Relaxed structures from a DFT study of O on P's site next to interstitial H in GaP (F-43m)

They can include metastable forms and reference structures, such as a clean host or a free molecule. Learned potentials proposed many of the starting structures, and made any amorphous part.

A periodic cell (Ga128HOP127), relaxed in DD-r2SCAN (10.7% exact exchange):
257
Lattice="-10.888 10.888 10.888 10.888 -10.888 10.888 10.888 10.888 -10.888" pbc="T T T"
Ga 10.883 8.168 -8.17
Ga 8.168 10.89 -8.159
P 9.526 9.526 -6.8
P 6.804 12.251 -6.8
Ga 13.602 8.16 -5.451
Ga 5.445 5.445 -5.438
Ga 8.165 8.164 -5.438
Ga 5.442 10.89 -5.438
Ga 10.882 10.887 -5.436
P 4.082 6.81 -4.073
P 9.534 6.79 -4.09
P 14.957 6.786 -4.096
P 6.8 9.527 -4.073
P 12.246 9.522 -4.083
P 9.513 12.245 -4.069
P 4.082 12.251 -4.077
Ga 13.598 5.38 -2.785
Ga 16.347 2.719 -2.706
Ga 8.167 5.442 -2.724
Ga 2.721 5.466 -2.697
Ga 5.436 8.173 -2.706
Ga 10.885 8.155 -2.727
Ga 2.714 10.896 -2.716
Ga 8.143 10.889 -2.697
Ga 5.438 13.612 -2.711
Ga 2.727 16.333 -2.72
P 1.365 1.363 -1.361
P 4.088 4.084 -1.361
P 9.532 4.078 -1.368
P 14.965 4.076 -1.37
P 6.804 6.805 -1.36
P 12.253 6.767 -1.397
P 9.525 9.522 -1.361
P 1.354 12.256 -1.356
P 17.704 1.36 -1.349
P 1.365 6.842 -1.322
P 4.069 9.541 -1.342
P 6.768 12.245 -1.322
P 4.075 14.964 -1.345
Ga 0.006 0.002 0.003
Ga 10.889 0.001 0
Ga 16.338 0.006 0.014
Ga 2.727 2.723 0
Ga 8.169 2.72 -0.007
Ga 13.608 2.72 0
Ga 10.889 5.44 -0.007
Ga 16.327 5.443 -0.006
Ga 0.001 5.451 0.004
Ga 5.439 5.45 0.001
Ga 13.609 8.142 -0.022
Ga 8.159 8.17 0.001
Ga -0.012 10.921 0.025
Ga 10.887 10.883 0
Ga 2.688 13.622 0.025
Ga 8.158 13.608 0.004
Ga 5.441 16.33 0.002
Ga 2.71 8.229 0.064
Ga 5.38 10.9 0.064
P 4.096 1.357 1.348
P 12.253 9.513 1.348
P 1.312 15.039 1.294
P 1.365 -1.362 1.361
P 12.243 -1.36 1.366
P 17.692 -1.354 1.37
P -1.358 1.361 1.365
P 9.526 1.359 1.361
P 14.969 1.366 1.366
P 1.362 4.083 1.361
P 6.805 4.083 1.356
P 12.25 4.084 1.361
P -1.356 6.812 1.367
P 4.077 6.814 1.368
P 9.527 6.804 1.356
P 6.795 9.532 1.368
P 9.526 12.247 1.361
P 6.797 14.966 1.367
P 4.075 17.678 1.369
P 1.357 9.624 1.467
P 3.985 12.253 1.467
Ga -0.131 13.74 2.592
Ga 10.882 -2.725 2.725
Ga 16.312 -2.702 2.725
Ga 2.729 -0.001 2.717
Ga 8.165 -0.006 2.722
Ga 13.602 0.007 2.725
Ga 0 2.723 2.723
Ga 5.446 2.719 2.717
Ga 10.888 2.721 2.721
Ga 16.334 2.727 2.725
Ga 2.72 5.445 2.724
Ga 8.173 5.436 2.718
Ga 13.615 5.445 2.722
Ga -2.719 5.451 2.724
Ga 0.004 8.175 2.727
Ga 5.459 8.151 2.725
Ga 10.89 8.163 2.717
Ga -2.698 10.921 2.711
Ga 8.165 10.889 2.724
Ga 5.435 13.606 2.727
Ga 2.688 16.308 2.711
Ga 2.686 10.923 2.995
H 0.749 12.859 3.472
P -1.429 15.039 4.035
P 12.246 -4.083 4.088
P 17.663 -4.053 4.087
P 4.082 -1.366 4.081
P 9.513 -1.375 4.088
P 14.958 -1.348 4.089
P 1.357 1.356 4.08
P 6.804 1.357 4.081
P 12.245 1.364 4.088
P -1.362 4.083 4.085
P 4.081 4.078 4.078
P 9.53 4.079 4.084
P 14.984 4.096 4.088
P -4.045 6.842 4.088
P 1.366 6.807 4.089
P 6.816 6.794 4.084
P 12.253 6.805 4.081
P 4.13 9.48 4.135
P 9.531 9.528 4.078
P -1.256 9.624 4.08
P 6.802 12.243 4.089
P -4.079 12.256 4.077
P 3.985 14.866 4.08
P 1.354 17.688 4.077
O 1.889 11.72 4.612
Ga 10.887 -5.443 5.45
Ga 8.143 -2.746 5.444
Ga 13.607 -2.721 5.45
Ga 5.442 -0.005 5.442
Ga 10.882 -0.007 5.445
Ga -2.723 2.723 5.45
Ga 2.714 2.72 5.437
Ga 8.168 2.715 5.442
Ga 13.617 2.727 5.445
Ga 0.001 5.445 5.443
Ga 5.45 5.43 5.439
Ga 10.894 5.442 5.442
Ga -5.42 5.466 5.444
Ga -2.659 8.229 5.433
Ga 8.179 8.159 5.439
Ga -5.439 10.896 5.437
Ga 0.272 10.923 5.41
Ga 2.687 13.337 5.41
Ga -2.698 13.622 5.411
Ga 8.165 13.608 5.443
Ga -0.012 16.308 5.411
Ga 5.38 16.268 5.433
Ga 2.751 8.126 5.474
Ga 5.483 10.858 5.474
P -1.256 12.253 6.708
P 1.357 14.866 6.708
P 12.253 -6.792 6.819
P 9.525 -4.083 6.811
P 6.8 -1.371 6.805
P 12.246 -1.361 6.811
P 4.07 1.355 6.793
P 9.526 1.356 6.806
P -4.084 4.084 6.811
P 1.355 4.078 6.804
P 6.804 4.075 6.798
P 12.253 4.084 6.806
P -6.796 6.81 6.805
P -1.355 6.814 6.8
P 4.102 6.773 6.825
P 9.535 6.806 6.798
P -4.064 9.541 6.792
P 6.836 9.508 6.825
P -6.8 12.251 6.805
P -4.068 14.964 6.798
P 6.795 14.964 6.8
P 1.412 9.48 6.853
P 4.13 12.197 6.853
Ga 5.424 2.719 8.147
Ga 8.159 5.451 8.148
Ga 10.89 8.186 8.147
Ga -2.659 10.899 8.103
Ga 10.89 -8.161 8.169
Ga 8.159 -5.445 8.162
Ga 5.436 -2.738 8.159
Ga 10.885 -2.716 8.177
Ga 2.719 -0.005 8.165
Ga 8.165 -0.006 8.168
Ga -0.006 2.719 8.169
Ga 10.883 2.726 8.165
Ga 2.716 5.43 8.173
Ga -2.722 5.45 8.162
Ga -5.429 8.173 8.159
Ga 0.002 8.151 8.182
Ga 5.452 8.158 8.175
Ga -8.161 10.89 8.165
Ga 2.751 10.858 8.206
Ga 8.179 10.894 8.173
Ga -5.434 13.612 8.161
Ga 0.004 13.606 8.158
P 9.527 -6.799 9.528
P 6.804 -4.084 9.527
P 4.082 -1.371 9.523
P 9.534 -1.353 9.542
P 1.358 1.357 9.527
P 6.774 1.357 9.497
P -1.367 4.083 9.528
P 4.075 4.075 9.527
P 9.512 4.098 9.504
P -4.083 6.805 9.527
P 1.361 6.794 9.539
P 6.807 6.803 9.53
P 12.253 6.835 9.498
P -6.796 9.527 9.523
P -1.355 9.532 9.518
P 9.535 9.534 9.527
P -4.045 12.245 9.491
P 1.366 12.243 9.525
P 4.102 9.508 9.559
Ga 8.112 2.746 10.835
Ga 10.864 5.497 10.835
Ga 8.173 -8.162 10.896
Ga 8.167 -2.719 10.89
Ga 5.445 -0.006 10.887
Ga 2.719 2.715 10.891
Ga -0.005 5.436 10.896
Ga 5.426 5.451 10.881
Ga -8.161 8.164 10.888
Ga -2.722 8.17 10.882
Ga 2.716 8.159 10.902
Ga 8.159 8.184 10.881
Ga -5.42 10.889 10.866
P 6.805 -6.799 12.25
P 4.088 -4.083 12.248
P 4.083 1.356 12.249
P 9.459 1.41 12.182
P 6.781 4.098 12.235
P -1.367 6.804 12.25
P 9.512 6.829 12.235
P -4.084 9.522 12.248
P 6.82 -1.353 12.257
P 1.361 4.079 12.253
P 4.075 6.806 12.258
Ga 5.454 -2.716 13.608
Ga 2.722 -0.007 13.605
Ga -0.001 2.721 13.611
Ga 5.442 2.726 13.606
Ga -2.73 5.44 13.612
Ga 2.719 5.442 13.617
Ga 8.112 5.498 13.587
Ga -5.45 8.155 13.608
P 4.088 -1.361 14.969
P 1.365 1.364 14.968
P -1.362 4.084 14.973
P 4.083 4.084 14.976
P -4.12 6.767 14.976
Ga 2.727 -2.721 16.33
Ga 0.002 0.007 16.325
Ga 2.722 2.728 16.34
P 1.366 -1.348 17.681
P -1.357 1.366 17.692

A periodic cell (Ga128HOP127, charge +2), relaxed in r2SCAN:
257
Lattice="-10.9039 10.9039 10.9039 10.9039 -10.9039 10.9039 10.9039 10.9039 -10.9039" pbc="T T T"
Ga 10.897 8.171 -8.159
Ga 8.175 10.897 -8.172
P 6.817 6.812 -6.811
P 12.265 6.815 -6.802
P 9.541 9.542 -6.806
P 6.813 12.264 -6.814
Ga 5.451 10.9 -5.451
Ga 8.184 13.619 -5.457
Ga 10.898 5.448 -5.442
Ga 16.351 5.446 -5.433
Ga 5.452 5.453 -5.446
Ga 8.176 8.173 -5.445
Ga 13.626 8.175 -5.433
Ga 10.896 10.9 -5.433
P 6.809 4.08 -4.081
P 12.26 4.084 -4.082
P 17.718 4.083 -4.079
P 4.089 6.817 -4.09
P 9.535 6.809 -4.082
P 14.989 6.812 -4.077
P 6.814 9.54 -4.087
P 12.262 9.539 -4.077
P 4.087 12.264 -4.089
P 9.534 12.267 -4.079
P 6.812 14.985 -4.093
Ga 5.452 2.738 -2.7
Ga 10.898 2.722 -2.718
Ga 16.351 2.721 -2.722
Ga 8.173 5.447 -2.718
Ga 13.623 5.447 -2.719
Ga 5.452 8.179 -2.724
Ga 10.898 8.172 -2.719
Ga 2.726 10.902 -2.722
Ga 8.172 10.9 -2.721
Ga 5.452 13.615 -2.728
Ga 2.725 16.342 -2.697
P 12.266 1.362 -1.361
P 17.715 1.359 -1.36
P 4.087 4.101 -1.36
P 9.51 4.058 -1.356
P 14.99 4.085 -1.362
P 1.366 6.817 -1.36
P 6.812 6.814 -1.361
P 12.253 6.802 -1.359
P 4.09 9.541 -1.361
P 9.535 9.539 -1.361
P 1.363 12.267 -1.361
P 6.811 12.264 -1.358
P 4.087 14.978 -1.36
P 1.343 1.382 -1.33
P 1.441 17.799 -1.349
Ga 10.914 0.006 0.012
Ga 21.772 -0.01 0.009
Ga 8.14 2.688 0.009
Ga 13.629 2.723 0.001
Ga 19.076 2.721 -0.001
Ga 2.735 2.76 0.009
Ga 10.885 5.434 0
Ga 16.355 5.446 -0.007
Ga 0.004 5.457 0
Ga 5.456 5.461 0.01
Ga 2.731 8.179 0.002
Ga 8.174 8.178 0.002
Ga 13.622 8.173 -0.008
Ga 0.001 10.903 0.001
Ga 5.447 10.902 0.005
Ga 10.896 10.906 -0.006
Ga 2.718 13.619 0.012
Ga 8.169 13.626 0.002
Ga 5.427 16.325 0.014
Ga 0.037 16.392 0.009
Ga 5.405 -0.025 0.135
P 6.824 -1.386 1.403
P 12.268 -1.362 1.37
P 17.716 -1.365 1.369
P 1.353 -1.319 1.396
P -1.368 1.367 1.371
P 4.044 1.372 1.396
P 9.534 1.357 1.368
P 14.99 1.357 1.361
P 1.358 4.093 1.371
P 6.807 4.081 1.366
P 12.259 4.083 1.361
P 17.717 4.085 1.359
P -1.36 6.816 1.359
P 4.09 6.816 1.369
P 9.533 6.808 1.361
P 14.989 6.809 1.352
P 1.368 9.543 1.361
P 6.812 9.539 1.365
P 12.259 9.539 1.353
P -1.358 12.273 1.361
P 4.087 12.265 1.37
P 9.536 12.268 1.362
P 1.368 14.998 1.368
P -1.356 17.725 1.366
Ga 10.904 -2.72 2.732
Ga 16.354 -2.729 2.733
Ga 13.63 0.002 2.733
Ga 0 2.725 2.734
Ga 5.458 2.732 2.745
Ga 10.901 2.728 2.731
Ga 16.36 2.712 2.714
Ga 8.177 5.448 2.73
Ga 13.626 5.449 2.712
Ga 2.731 5.454 2.732
Ga 0.013 8.172 2.714
Ga 5.453 8.179 2.733
Ga 10.898 8.176 2.713
Ga 2.723 10.902 2.733
Ga 8.169 10.908 2.721
Ga -0.003 13.632 2.731
Ga 5.445 13.629 2.732
Ga -2.724 16.355 2.73
Ga 5.464 -2.739 2.78
Ga 2.71 0.015 2.788
Ga 8.191 0.009 2.753
Ga 2.716 16.342 2.753
P 6.824 -4.099 4.12
P 12.265 -4.087 4.09
P 4.088 -1.363 4.11
P 9.543 -1.365 4.103
P 14.992 -1.363 4.092
P 1.349 1.376 4.122
P 6.814 1.363 4.101
P 12.263 1.365 4.093
P -1.364 4.089 4.09
P 4.087 4.088 4.098
P 9.541 4.09 4.095
P 14.981 4.071 4.069
P 1.365 6.815 4.09
P 6.817 6.812 4.093
P 12.26 6.81 4.08
P 4.088 9.541 4.092
P 9.531 9.533 4.079
P -1.346 9.552 4.069
P 1.36 12.269 4.093
P 6.812 12.267 4.09
P -1.365 14.991 4.095
P 4.09 14.989 4.103
Ga 10.898 -5.444 5.448
Ga 0.009 5.445 5.447
Ga 16.375 5.405 5.397
Ga -2.68 8.157 5.397
Ga 10.873 10.921 5.416
Ga 8.168 13.635 5.448
Ga 8.183 -2.723 5.471
Ga 13.628 -2.723 5.453
Ga 5.454 0.003 5.471
Ga 10.907 0.004 5.462
Ga 2.729 2.732 5.471
Ga 8.181 2.731 5.462
Ga 13.628 2.723 5.458
Ga 5.455 5.453 5.459
Ga 10.903 5.453 5.457
Ga 2.729 8.177 5.453
Ga 8.175 8.177 5.458
Ga 0.001 10.905 5.458
Ga 5.447 10.904 5.453
Ga -2.728 13.63 5.457
Ga 2.721 13.626 5.462
P 12.267 -6.809 6.813
P 9.545 -4.089 6.824
P 6.817 -1.36 6.827
P 12.268 -1.362 6.819
P 4.09 1.366 6.827
P 9.544 1.369 6.822
P 1.362 4.095 6.825
P 6.82 4.094 6.822
P 12.271 4.099 6.823
P -1.356 6.817 6.811
P 4.089 6.815 6.817
P 9.549 6.819 6.823
P 14.959 6.776 6.762
P 1.365 9.542 6.815
P 6.811 9.54 6.814
P 12.249 9.509 6.787
P -4.052 9.574 6.762
P -6.785 12.284 6.787
P -1.374 12.262 6.823
P 4.087 12.264 6.819
P 9.534 12.266 6.813
Ga -5.15 7.875 7.821
Ga 10.875 -8.15 8.16
Ga 8.174 -5.449 8.178
Ga 13.628 -5.439 8.175
Ga 5.45 -2.725 8.183
Ga 10.907 -2.723 8.182
Ga 2.723 0.001 8.183
Ga 8.182 0.006 8.185
Ga 0 2.725 8.177
Ga 5.456 2.731 8.185
Ga 10.906 2.731 8.186
Ga -2.698 5.423 8.155
Ga 2.729 5.456 8.183
Ga 8.182 5.456 8.186
Ga 0.014 8.177 8.176
Ga 5.45 8.177 8.18
Ga 10.891 8.177 8.204
Ga -2.713 10.904 8.207
Ga 2.727 10.903 8.182
Ga 8.164 10.905 8.175
P 9.535 -6.811 9.55
P 6.814 -4.09 9.543
P 4.087 -1.362 9.543
P 9.544 -1.361 9.542
P 1.359 1.366 9.544
P 6.827 1.376 9.545
P 4.09 4.093 9.543
P 9.57 4.119 9.548
P 1.364 6.818 9.545
P 6.815 6.816 9.543
P -1.349 9.541 9.544
P 4.088 9.539 9.543
P 9.527 9.541 9.544
P -1.363 4.088 9.552
P -4.087 6.812 9.569
P -4.17 12.188 9.555
H -6.047 8.772 10.027
O -6.722 9.447 10.211
Ga 8.182 -2.726 10.897
Ga 5.455 0.006 10.896
Ga 2.723 2.733 10.898
Ga 8.195 2.744 10.904
Ga 0.002 5.459 10.906
Ga 5.451 5.455 10.906
Ga -2.696 8.202 10.918
Ga 2.727 8.182 10.909
Ga 8.168 8.173 10.914
Ga 5.45 10.897 10.906
Ga -8.154 8.224 11.039
P 6.819 -1.36 12.256
P 4.09 1.37 12.257
P -4.089 4.091 12.274
P 1.361 4.093 12.266
P 6.82 4.096 12.265
P -6.793 6.805 12.307
P -1.366 6.814 12.274
P 4.09 6.817 12.269
Ga 8.188 -5.463 13.614
Ga 5.46 -2.735 13.598
Ga 2.715 0.01 13.599
Ga 8.18 0.003 13.616
Ga -0.01 2.735 13.62
Ga 5.453 2.73 13.617
Ga -2.73 5.455 13.64
Ga 2.72 5.46 13.625
P 6.819 -4.094 14.973
P 4.088 -1.363 14.95
P 1.359 1.365 14.979
P 6.818 1.369 14.984
P -1.365 4.09 14.994
P 4.096 4.097 14.983
Ga 2.734 -2.714 16.295
Ga 5.439 -0.009 16.295
Ga 2.707 2.756 16.32
Ga 2.469 0.256 18.823

A periodic cell (Ga128HOP127), relaxed in r2SCAN:
257
Lattice="-10.9039 10.9039 10.9039 10.9039 -10.9039 10.9039 10.9039 10.9039 -10.9039" pbc="T T T"
Ga 10.899 8.18 -8.182
Ga 8.18 10.906 -8.171
P 9.54 9.54 -6.81
P 6.814 12.269 -6.81
Ga 13.621 8.172 -5.459
Ga 5.453 5.453 -5.446
Ga 8.176 8.176 -5.446
Ga 5.45 10.906 -5.446
Ga 10.898 10.903 -5.444
P 4.088 6.82 -4.079
P 9.548 6.8 -4.096
P 14.979 6.796 -4.102
P 6.81 9.541 -4.079
P 12.264 9.536 -4.089
P 4.088 12.269 -4.083
P 9.527 12.263 -4.075
Ga 13.618 5.389 -2.788
Ga 16.371 2.724 -2.71
Ga 2.725 5.474 -2.702
Ga 8.179 5.45 -2.728
Ga 5.444 8.185 -2.71
Ga 10.901 8.167 -2.731
Ga 8.155 10.904 -2.702
Ga 5.446 13.632 -2.715
Ga 2.731 16.357 -2.724
P 1.367 1.365 -1.363
P 17.73 1.362 -1.351
P 4.094 4.09 -1.363
P 9.546 4.084 -1.37
P 14.987 4.082 -1.372
P 6.814 6.815 -1.362
P 12.271 6.777 -1.399
P 9.539 9.536 -1.363
P 1.356 12.274 -1.358
P 1.367 6.852 -1.325
P 4.075 9.555 -1.344
P 6.778 12.263 -1.325
P 4.081 14.986 -1.348
Ga 0.006 0.002 0.003
Ga 10.905 0.001 0
Ga 16.362 0.006 0.014
Ga 2.731 2.727 0
Ga 8.181 2.724 -0.007
Ga 13.628 2.724 0
Ga 10.905 5.448 -0.007
Ga 0.001 5.459 0.004
Ga 5.447 5.458 0.001
Ga 16.351 5.451 -0.006
Ga 8.171 8.182 0.001
Ga 13.629 8.154 -0.022
Ga -0.013 10.937 0.024
Ga 10.902 10.899 0
Ga 2.692 13.642 0.025
Ga 8.17 13.628 0.004
Ga 5.449 16.354 0.002
Ga 2.714 8.241 0.063
Ga 5.389 10.915 0.063
P 4.102 1.359 1.35
P 12.27 9.527 1.35
P 1.313 15.059 1.297
P 1.367 -1.364 1.363
P 12.261 -1.362 1.368
P 17.718 -1.356 1.372
P -1.36 1.363 1.367
P 9.539 1.361 1.363
P 14.991 1.368 1.368
P 1.364 4.089 1.362
P 6.815 4.089 1.358
P 12.268 4.09 1.363
P -1.358 6.822 1.369
P 4.083 6.824 1.37
P 9.541 6.814 1.358
P 6.805 9.546 1.37
P 9.54 12.265 1.362
P 6.807 14.988 1.369
P 4.081 17.704 1.371
P 1.358 9.637 1.467
P 3.992 12.271 1.467
Ga -0.129 13.758 2.598
Ga 10.898 -2.729 2.729
Ga 16.336 -2.706 2.729
Ga 2.733 -0.001 2.721
Ga 8.177 -0.005 2.725
Ga 13.622 0.007 2.728
Ga 0 2.727 2.727
Ga 5.454 2.723 2.721
Ga 10.904 2.725 2.725
Ga 16.358 2.731 2.729
Ga 8.185 5.444 2.722
Ga -2.723 5.459 2.728
Ga 2.724 5.453 2.728
Ga 13.635 5.453 2.725
Ga 0.004 8.186 2.73
Ga 5.467 8.162 2.729
Ga 10.906 8.175 2.721
Ga -2.702 10.937 2.714
Ga 8.177 10.905 2.728
Ga 5.443 13.626 2.73
Ga 2.692 16.332 2.714
Ga 2.693 10.937 2.996
H 0.753 12.875 3.48
P -1.43 15.06 4.04
P 12.264 -4.089 4.093
P 17.689 -4.059 4.093
P 4.088 -1.368 4.087
P 9.527 -1.377 4.093
P 14.98 -1.35 4.095
P 1.359 1.359 4.086
P 6.814 1.359 4.087
P 12.263 1.366 4.094
P -1.364 4.089 4.091
P 4.087 4.084 4.084
P 9.544 4.085 4.09
P 15.006 4.102 4.093
P 1.368 6.817 4.095
P 6.826 6.803 4.09
P 12.271 6.815 4.087
P -4.052 6.852 4.094
P 4.136 9.493 4.141
P 9.545 9.542 4.084
P -1.26 9.637 4.085
P -4.085 12.274 4.083
P 6.812 12.261 4.095
P 3.992 14.889 4.085
P 1.356 17.714 4.083
O 1.894 11.735 4.621
Ga 2.718 2.724 5.445
Ga 5.458 5.438 5.446
Ga -2.664 8.241 5.441
Ga 8.191 8.171 5.446
Ga 0.269 10.937 5.42
Ga 2.693 13.36 5.42
Ga -2.702 13.642 5.419
Ga -0.012 16.332 5.419
Ga 5.389 16.293 5.441
Ga 10.902 -5.451 5.458
Ga 8.155 -2.75 5.452
Ga 13.627 -2.725 5.457
Ga 5.45 -0.005 5.45
Ga 10.898 -0.007 5.453
Ga -2.727 2.727 5.458
Ga 8.18 2.719 5.45
Ga 13.637 2.731 5.453
Ga 10.91 5.45 5.45
Ga -5.429 5.474 5.452
Ga 0.001 5.453 5.451
Ga 2.755 8.138 5.482
Ga 5.492 10.874 5.482
Ga 8.177 13.628 5.451
P -1.26 12.271 6.719
P 1.358 14.889 6.719
P 12.27 -6.801 6.829
P 9.539 -4.089 6.821
P 6.81 -1.373 6.815
P 12.264 -1.362 6.82
P 4.076 1.357 6.803
P 9.54 1.358 6.816
P -4.09 4.09 6.821
P 1.357 4.084 6.814
P 6.814 4.081 6.808
P 12.271 4.09 6.816
P -6.806 6.82 6.815
P -1.357 6.824 6.81
P 4.108 6.783 6.834
P 9.549 6.816 6.808
P 6.846 9.522 6.834
P -4.071 9.555 6.802
P -6.81 12.269 6.815
P -4.075 14.986 6.807
P 6.805 14.986 6.81
P 1.414 9.493 6.863
P 4.136 12.215 6.863
Ga -2.664 10.915 8.116
Ga 10.906 -8.173 8.181
Ga 8.171 -5.453 8.174
Ga 5.444 -2.741 8.171
Ga 10.901 -2.72 8.189
Ga 2.723 -0.005 8.177
Ga 8.176 -0.005 8.18
Ga 13.621 0.008 8.184
Ga -0.006 2.723 8.181
Ga 5.432 2.723 8.159
Ga 10.899 2.73 8.177
Ga 2.72 5.438 8.185
Ga -2.726 5.458 8.174
Ga 8.171 5.459 8.161
Ga -5.437 8.185 8.171
Ga 0.002 8.162 8.194
Ga 5.46 8.17 8.186
Ga 10.906 8.197 8.159
Ga -8.173 10.906 8.177
Ga 2.755 10.874 8.218
Ga 8.191 10.91 8.185
Ga -5.442 13.632 8.173
Ga 0.003 13.626 8.17
P 9.541 -6.809 9.542
P 6.814 -4.09 9.541
P 4.088 -1.373 9.537
P 1.36 1.359 9.541
P 6.785 1.359 9.511
P -1.369 4.089 9.542
P 4.081 4.081 9.541
P 9.526 4.103 9.518
P -4.089 6.815 9.541
P 6.817 6.812 9.544
P 12.27 6.845 9.512
P -6.806 9.541 9.537
P -1.357 9.546 9.532
P 9.549 9.548 9.541
P -4.052 12.263 9.505
P 1.368 12.261 9.539
P 9.548 -1.355 9.556
P 1.363 6.803 9.553
P 4.108 9.522 9.573
Ga 8.185 -8.173 10.912
Ga 8.179 -2.723 10.906
Ga 5.453 -0.005 10.903
Ga 2.723 2.719 10.907
Ga 8.124 2.749 10.851
Ga -0.005 5.444 10.912
Ga 5.434 5.459 10.897
Ga 10.88 5.505 10.851
Ga -8.173 8.176 10.903
Ga -2.726 8.182 10.898
Ga 2.72 8.171 10.918
Ga 8.171 8.196 10.897
Ga -5.429 10.904 10.882
P 9.473 1.412 12.2
P 6.815 -6.809 12.268
P 4.094 -4.089 12.266
P 6.829 -1.355 12.275
P 4.089 1.358 12.266
P 1.363 4.085 12.271
P 6.791 4.104 12.253
P -1.369 6.814 12.268
P 4.081 6.816 12.276
P 9.526 6.838 12.253
P -4.09 9.536 12.266
Ga 5.462 -2.72 13.628
Ga 2.726 -0.007 13.625
Ga -0.002 2.725 13.631
Ga 5.45 2.73 13.626
Ga -2.734 5.448 13.632
Ga 2.723 5.45 13.637
Ga 8.124 5.505 13.607
Ga -5.458 8.167 13.628
P 4.094 -1.362 14.991
P 1.367 1.366 14.99
P -1.364 4.09 14.995
P 4.089 4.09 14.998
P -4.126 6.777 14.997
Ga 0.001 0.007 16.349
Ga 5.457 0.008 16.348
Ga 2.731 -2.725 16.354
Ga 2.726 2.731 16.364
P 1.368 -1.35 17.707
P -1.359 1.368 17.718
